Relaxed crystal structures

Sr3B2S6 (C2/c), relaxed in r2SCANh:
{"group": "C2/c", "cell": {"a": 10.238, "b": 6.639, "c": 15.5, "beta": 102.24}, "sites": [["Sr", "4e", 0, 0.0196, 0.25], ["Sr", "8f", 0.1628, 0.4863, 0.5868], ["B", "8f", 0.1386, 0.3969, 0.8648], ["S", "8f", 0.0745, 0.203, 0.9293], ["S", "8f", 0.111, 0.3417, 0.3923], ["S", "8f", 0.2218, 0.3069, 0.7801]]}

Ba7B4S13 (C2/c), relaxed in r2SCAN:
{"group": "C2/c", "cell": {"a": 10.222, "b": 24.115, "c": 10.217, "beta": 90.09}, "sites": [["Ba", "4e", 0, 0.0022, 0.25], ["Ba", "4e", 0, 0.5082, 0.25], ["Ba", "4e", 0, 0.8318, 0.25], ["Ba", "8f", 0.106, 0.3278, 0.0299], ["Ba", "8f", 0.2206, 0.1748, 0.356], ["B", "8f", 0.0993, 0.1171, 0.0681], ["B", "8f", 0.1795, 0.3877, 0.3502], ["S", "4e", 0, 0.7047, 0.25], ["S", "8f", 0.0431, 0.0824, 0.498], ["S", "8f", 0.0986, 0.1938, 0.0615], ["S", "8f", 0.1001, 0.4238, 0.4845], ["S", "8f", 0.1872, 0.3107, 0.3479], ["S", "8f", 0.2333, 0.0807, 0.1478], ["S", "8f", 0.2423, 0.4229, 0.2071]]}

BaB2Se6 (C2/m), relaxed in r2SCAN:
{"group": "C2/m", "cell": {"a": 8.867, "b": 10.445, "c": 6.243, "beta": 124.44}, "sites": [["Ba", "2d", 0, 0.5, 0.5], ["B", "4i", 0.0367, 0, 0.3329], ["Se", "4i", 0.2219, 0, 0.7382], ["Se", "8j", 0.0984, 0.1662, 0.2315]]}
